Relaxed structures: TiVN

In TiVN, every V atom was replaced by Cr, Nb or Mo. Each began in the structure of TiVN, and the atoms and the lattice relaxed within its symmetry.

TiVN (P4/nmm), relaxed in optB86b-vdW (VASP):
{"group": "P4/nmm", "origin": 2, "cell": {"a": 3.031, "c": 7.164}, "sites": [["N", "2c", 0.25, 0.25, 0.1447], ["Ti", "2c", 0.25, 0.25, 0.8574], ["V", "2c", 0.25, 0.25, 0.4178]]}

TiVN (P4/nmm), relaxed in vdW-DF3-opt2 (Quantum ESPRESSO):
{"group": "P4/nmm", "origin": 2, "cell": {"a": 3.027, "c": 7.15}, "sites": [["N", "2c", 0.25, 0.25, 0.1447], ["Ti", "2c", 0.25, 0.25, 0.8573], ["V", "2c", 0.25, 0.25, 0.4177]]}

TiVN (P4/nmm), relaxed in r2SCAN+rVV10 (our DFT code):
{"group": "P4/nmm", "origin": 2, "cell": {"a": 3.032, "c": 7.123}, "sites": [["N", "2c", 0.25, 0.25, 0.144], ["Ti", "2c", 0.25, 0.25, 0.8557], ["V", "2c", 0.25, 0.25, 0.4177]]}

TiVN (P4/nmm), relaxed in HISS (our DFT code):
{"group": "P4/nmm", "origin": 2, "cell": {"a": 3.027, "c": 7.005}, "sites": [["N", "2c", 0.25, 0.25, 0.1442], ["Ti", "2c", 0.25, 0.25, 0.8552], ["V", "2c", 0.25, 0.25, 0.4189]]}

TiCrN (P4/nmm), relaxed in optB86b-vdW (VASP):
{"group": "P4/nmm", "origin": 2, "cell": {"a": 2.947, "c": 7.096}, "sites": [["Cr", "2c", 0.25, 0.25, 0.4216], ["N", "2c", 0.25, 0.25, 0.1429], ["Ti", "2c", 0.25, 0.25, 0.8432]]}

TiCrN (P4/nmm), relaxed in vdW-DF3-opt2 (Quantum ESPRESSO):
{"group": "P4/nmm", "origin": 2, "cell": {"a": 2.948, "c": 7.079}, "sites": [["Cr", "2c", 0.25, 0.25, 0.4206], ["N", "2c", 0.25, 0.25, 0.1429], ["Ti", "2c", 0.25, 0.25, 0.8436]]}

TiCrN (P4/nmm), relaxed in HSE06 (our DFT code):
{"group": "P4/nmm", "origin": 2, "cell": {"a": 2.919, "c": 7.101}, "sites": [["Cr", "2c", 0.25, 0.25, 0.4217], ["N", "2c", 0.25, 0.25, 0.141], ["Ti", "2c", 0.25, 0.25, 0.8403]]}

TiCrN (P4/nmm), relaxed in HISS (our DFT code):
{"group": "P4/nmm", "origin": 2, "cell": {"a": 2.902, "c": 7.106}, "sites": [["Cr", "2c", 0.25, 0.25, 0.4224], ["N", "2c", 0.25, 0.25, 0.1395], ["Ti", "2c", 0.25, 0.25, 0.8385]]}

TiNbN (P4/nmm), relaxed in vdW-DF3-opt2 (Quantum ESPRESSO):
{"group": "P4/nmm", "origin": 2, "cell": {"a": 2.941, "c": 8.784}, "sites": [["N", "2c", 0.25, 0.25, 0.1256], ["Nb", "2c", 0.25, 0.25, 0.3701], ["Ti", "2c", 0.25, 0.25, 0.8866]]}

TiNbN (P4/nmm), relaxed in r2SCAN+rVV10 (our DFT code):
{"group": "P4/nmm", "origin": 2, "cell": {"a": 2.939, "c": 8.811}, "sites": [["N", "2c", 0.25, 0.25, 0.1242], ["Nb", "2c", 0.25, 0.25, 0.3689], ["Ti", "2c", 0.25, 0.25, 0.8862]]}

TiNbN (P4/nmm), relaxed in HISS (our DFT code):
{"group": "P4/nmm", "origin": 2, "cell": {"a": 2.917, "c": 8.826}, "sites": [["N", "2c", 0.25, 0.25, 0.1235], ["Nb", "2c", 0.25, 0.25, 0.3661], ["Ti", "2c", 0.25, 0.25, 0.8876]]}

TiMoN (P4/nmm), relaxed in optB86b-vdW (VASP):
{"group": "P4/nmm", "origin": 2, "cell": {"a": 3.047, "c": 7.605}, "sites": [["Mo", "2c", 0.25, 0.25, 0.4059], ["N", "2c", 0.25, 0.25, 0.1307], ["Ti", "2c", 0.25, 0.25, 0.8604]]}

TiMoN (P4/nmm), relaxed in vdW-DF3-opt2 (Quantum ESPRESSO):
{"group": "P4/nmm", "origin": 2, "cell": {"a": 3.041, "c": 7.616}, "sites": [["Mo", "2c", 0.25, 0.25, 0.4055], ["N", "2c", 0.25, 0.25, 0.1299], ["Ti", "2c", 0.25, 0.25, 0.8604]]}

TiMoN (P4/nmm), relaxed in r2SCAN+rVV10 (our DFT code):
{"group": "P4/nmm", "origin": 2, "cell": {"a": 3.045, "c": 7.578}, "sites": [["Mo", "2c", 0.25, 0.25, 0.4069], ["N", "2c", 0.25, 0.25, 0.1293], ["Ti", "2c", 0.25, 0.25, 0.8579]]}
